Relaxed surfaces of LiCu3 (P63/mmc)

Miller indices refer to the conventional cell with roughly a = 5.1 Å, c = 16.6 Å. A slab's termination, or an adsorbate's site, needn't be the most stable one. Unless it was free, the lattice is the bulk crystal's, which may come from another functional.

A (0001) slab with O added as an adsorbate (24 Cu, 8 Li and 1 O atoms), relaxed in r2SCAN with the first 24 atoms held:
33
Lattice="5.0661 0 0 -2.533 4.3873 0 0 0 28.7162" pbc="T T F"
Li 0 2.925 5.242
Cu 1.279 0.739 5.932
Cu 3.787 0.739 5.932
Cu 2.533 2.91 5.932
Cu 0 1.489 7.899
Li 2.533 1.462 7.942
Cu -1.244 3.643 7.899
Cu 1.244 3.643 7.899
Li 0 0 9.977
Cu 2.533 0 9.977
Cu -1.267 2.194 9.977
Cu 1.267 2.194 9.977
Cu 1.267 0.732 12.044
Cu 3.799 0.732 12.044
Cu 2.533 2.924 12.044
Li 0 2.925 12.082
Cu 0 1.443 14.134
Li 2.533 1.462 14.134
Cu -1.283 3.666 14.134
Cu 1.283 3.666 14.134
Cu 1.267 0.732 16.224
Cu 3.799 0.732 16.224
Li 0 2.925 16.186
Cu 2.533 2.924 16.224
Li 0.003 0.002 18.247
Cu 1.25 2.18 18.256
Cu -0.02 4.38 18.256
Cu 3.741 2.16 18.362
Cu 1.281 3.665 20.165
Cu -0.052 1.506 20.342
Cu -1.255 3.589 20.342
Li 2.475 1.429 21.463
O 0.929 0.536 21.555

A (0001) slab with O added as an adsorbate (24 Cu, 8 Li and 1 O atoms), relaxed in r2SCAN with the first 24 atoms held:
33
Lattice="5.0661 0 0 -2.533 4.3873 0 0 0 28.7162" pbc="T T F"
Li 2.533 1.462 5.237
Cu 0 1.451 5.946
Cu -1.277 3.662 5.946
Cu 1.277 3.662 5.946
Cu 2.533 0.025 7.918
Cu 1.288 2.181 7.918
Cu 3.778 2.181 7.918
Li 0 0 7.959
Cu 1.267 0.732 9.992
Cu 3.799 0.732 9.992
Li 0 2.925 10.031
Cu 2.533 2.924 9.992
Cu 0 1.443 12.082
Li 2.533 1.462 12.082
Cu -1.283 3.666 12.082
Cu 1.283 3.666 12.082
Li 0 2.925 14.134
Cu 1.267 0.732 14.172
Cu 3.799 0.732 14.172
Cu 2.533 2.924 14.172
Li 0 0 16.239
Cu 2.533 0 16.239
Cu -1.267 2.194 16.239
Cu 1.267 2.194 16.239
Cu -0.01 1.46 18.279
Li 2.547 1.47 18.269
Cu -1.274 3.649 18.277
Cu 1.217 3.627 18.382
Cu 1.294 0.744 20.189
Cu 3.821 0.665 20.363
Cu 2.489 2.972 20.362
Li -0.057 2.888 21.488
O 3.462 1.996 21.578

A (0001) slab with O added as an adsorbate (24 Cu, 8 Li and 1 O atoms), relaxed in r2SCAN with the first 24 atoms held:
33
Lattice="5.0661 0 0 -2.533 4.3873 0 0 0 28.7162" pbc="T T F"
Li 2.533 1.462 5.237
Cu 0 1.451 5.946
Cu -1.277 3.662 5.946
Cu 1.277 3.662 5.946
Cu 2.533 0.025 7.918
Cu 1.288 2.181 7.918
Cu 3.778 2.181 7.918
Li 0 0 7.959
Cu 1.267 0.732 9.992
Cu 3.799 0.732 9.992
Li 0 2.925 10.031
Cu 2.533 2.924 9.992
Cu 0 1.443 12.082
Li 2.533 1.462 12.082
Cu -1.283 3.666 12.082
Cu 1.283 3.666 12.082
Li 0 2.925 14.134
Cu 1.267 0.732 14.172
Cu 3.799 0.732 14.172
Cu 2.533 2.924 14.172
Li 0 0 16.239
Cu 2.533 0 16.239
Cu -1.267 2.194 16.239
Cu 1.267 2.194 16.239
Cu 0 1.48 18.309
Li 2.533 1.462 18.273
Cu -1.251 3.647 18.309
Cu 1.251 3.647 18.309
Cu 1.218 0.705 20.321
Cu 3.848 0.705 20.321
Cu 2.533 2.98 20.322
Li 0 2.928 21.22
O 2.533 1.462 21.448

A (0001) slab (24 Cu and 8 Li atoms), relaxed in r2SCAN with the first 24 atoms held:
32
Lattice="5.0661 0 0 -2.533 4.3873 0 0 0 28.7162" pbc="T T F"
Li 2.533 1.462 5.237
Cu 0 1.451 5.946
Cu -1.277 3.662 5.946
Cu 1.277 3.662 5.946
Cu 2.533 0.025 7.918
Cu 1.288 2.181 7.918
Cu 3.778 2.181 7.918
Li 0 0 7.959
Cu 1.267 0.732 9.992
Cu 3.799 0.732 9.992
Li 0 2.925 10.031
Cu 2.533 2.924 9.992
Cu 0 1.443 12.082
Li 2.533 1.462 12.082
Cu -1.283 3.666 12.082
Cu 1.283 3.666 12.082
Li 0 2.925 14.134
Cu 1.267 0.732 14.172
Cu 3.799 0.732 14.172
Cu 2.533 2.924 14.172
Li 0 0 16.239
Cu 2.533 0 16.239
Cu -1.267 2.194 16.239
Cu 1.267 2.194 16.239
Cu 0.001 1.487 18.311
Li 2.534 1.463 18.272
Cu -1.245 3.644 18.311
Cu 1.246 3.644 18.31
Cu 1.279 0.739 20.293
Cu 3.789 0.739 20.291
Cu 2.534 2.912 20.291
Li 0.002 2.926 21.064

A (0001) slab with CO added as an adsorbate (1 C, 24 Cu, 8 Li and 1 O atoms), relaxed in r2SCAN with the first 24 atoms held:
34
Lattice="5.0661 0 0 -2.533 4.3873 0 0 0 28.7162" pbc="T T F"
Li 0 2.925 5.242
Cu 1.279 0.739 5.932
Cu 3.787 0.739 5.932
Cu 2.533 2.91 5.932
Cu 0 1.489 7.899
Li 2.533 1.462 7.942
Cu -1.244 3.643 7.899
Cu 1.244 3.643 7.899
Li 0 0 9.977
Cu 2.533 0 9.977
Cu -1.267 2.194 9.977
Cu 1.267 2.194 9.977
Cu 1.267 0.732 12.044
Cu 3.799 0.732 12.044
Cu 2.533 2.924 12.044
Li 0 2.925 12.082
Cu 0 1.443 14.134
Li 2.533 1.462 14.134
Cu -1.283 3.666 14.134
Cu 1.283 3.666 14.134
Cu 1.267 0.732 16.224
Cu 3.799 0.732 16.224
Li 0 2.925 16.186
Cu 2.533 2.924 16.224
Li -2.533 4.387 18.212
Cu 2.533 0.028 18.293
Cu 1.292 2.178 18.294
Cu 3.774 2.178 18.294
Cu 0 1.485 20.273
Cu -1.247 3.644 20.273
Cu 1.247 3.644 20.273
Li 2.533 1.461 21.025
C 2.533 4.385 21.596
O 0 0 22.784

A (0001) slab with CO added as an adsorbate (1 C, 24 Cu, 8 Li and 1 O atoms), relaxed in r2SCAN with the first 24 atoms held:
34
Lattice="5.0661 0 0 -2.533 4.3873 0 0 0 28.7162" pbc="T T F"
Li 2.533 1.462 5.237
Cu 0 1.451 5.946
Cu -1.277 3.662 5.946
Cu 1.277 3.662 5.946
Cu 2.533 0.025 7.918
Cu 1.288 2.181 7.918
Cu 3.778 2.181 7.918
Li 0 0 7.959
Cu 1.267 0.732 9.992
Cu 3.799 0.732 9.992
Li 0 2.925 10.031
Cu 2.533 2.924 9.992
Cu 0 1.443 12.082
Li 2.533 1.462 12.082
Cu -1.283 3.666 12.082
Cu 1.283 3.666 12.082
Li 0 2.925 14.134
Cu 1.267 0.732 14.172
Cu 3.799 0.732 14.172
Cu 2.533 2.924 14.172
Li 0 0 16.239
Cu 2.533 0 16.239
Cu -1.267 2.194 16.239
Cu 1.267 2.194 16.239
Li 2.533 1.46 18.226
Cu 0 1.493 18.315
Cu -1.238 3.637 18.315
Cu 1.238 3.637 18.315
Cu 1.248 0.718 20.284
Cu 3.818 0.718 20.284
Cu 2.533 2.943 20.285
Li 0 2.921 21.017
C 2.533 1.456 21.608
O 2.533 1.459 22.795

A (0001) slab with CO added as an adsorbate (1 C, 24 Cu, 8 Li and 1 O atoms), relaxed in r2SCAN with the first 24 atoms held:
34
Lattice="5.0661 0 0 -2.533 4.3873 0 0 0 28.7162" pbc="T T F"
Li 2.533 1.462 5.237
Cu 0 1.451 5.946
Cu -1.277 3.662 5.946
Cu 1.277 3.662 5.946
Cu 2.533 0.025 7.918
Cu 1.288 2.181 7.918
Cu 3.778 2.181 7.918
Li 0 0 7.959
Cu 1.267 0.732 9.992
Cu 3.799 0.732 9.992
Li 0 2.925 10.031
Cu 2.533 2.924 9.992
Cu 0 1.443 12.082
Li 2.533 1.462 12.082
Cu -1.283 3.666 12.082
Cu 1.283 3.666 12.082
Li 0 2.925 14.134
Cu 1.267 0.732 14.172
Cu 3.799 0.732 14.172
Cu 2.533 2.924 14.172
Li 0 0 16.239
Cu 2.533 0 16.239
Cu -1.267 2.194 16.239
Cu 1.267 2.194 16.239
Cu 0 1.499 18.307
Li 2.533 1.468 18.285
Cu -1.248 3.652 18.292
Cu 1.248 3.652 18.292
Cu 1.284 0.748 20.312
Cu 3.782 0.748 20.312
Cu 2.533 2.918 20.315
Li 0 2.932 21.102
C 2.533 4.351 21.698
O 0 0.03 22.876
